Crystal record: Ba2SrAg3In9 (Fmm2)

Ba2SrAg3In9 was derived from BaAuIn3 (I4mm; itself a constructed crystal) by replacing 33.3% of the Ba by Sr in an ordered pattern, then replacing Au by Ag.

The geometry is from r2SCAN (our DFT code, 500 eV cutoff) under symmetry constraints. Values from PBEsol (our DFT code) and the machine-learned potential PET-MAD-S 1.6 follow a separate relaxation.

Computing times, on virtual CPUs of a shared Intel Xeon server
Method | k-points | One run
r2SCAN (our DFT code) | 5×5×5 | 3.4 min on 6 CPUs
r2SCAN (VASP) | 5×5×5 | not given
PBEsol (our DFT code) | 5×5×5 | 3.2 min on 4 CPUs
MS-PBEl (VASP) | 5×5×5 | not given
r2SCAN+D3(BJ) (our DFT code) | 5×5×5 | 4.8 min on 2 CPUs
HSE06 (our DFT code) | 5×5×5 | 6.5 min on 12 CPUs
PET-MAD-S 1.6 | n/a | 1.3 s on 1 CPU
One run is the wall time to compute the 15-atom cell from scratch, at fixed geometry with those k-points, plus any analysis of its bands, orbitals and charges, which differs between methods.

The density of states is a broadened average over interpolated bands, and can be 20% or more from the value at the Fermi level itself.

The crystal is orthorhombic, Fmm2 (No. 42), with a = 6.740 Å, b = 20.157 Å, c = 12.250 Å. Its sites are In 8c (0, 0.1649, 0.1066), 4a (0, 0, 0.6034), 16e (0.252, 0.0816, 0.2547), 8b (1/4, 1/4, 0.2549); Sr 4a (0, 0, 0.9947); Ba 8c (0, 0.1663, 0.4969); Ag 4a (0, 0, 0.3810), 8c (0, 0.3347, 0.3810).

Property | r2SCAN | PBEsol | PET-MAD-S 1.6
Formation energy (eV/atom) | −0.447 | −0.379 | −0.457
Volume per atom (Å³) | 27.74 | 26.82 | 27.78
Bulk modulus (GPa) | n/a | n/a | 46
Density of states within 0.4 eV of E_F (states/eV per atom) | 0.41 | 0.43 | n/a

It has no band gap in r2SCAN. It has none in HSE06 either.

At 0 K, PET-MAD-S 1.6 finds no imaginary vibration in a supercell of 60 atoms.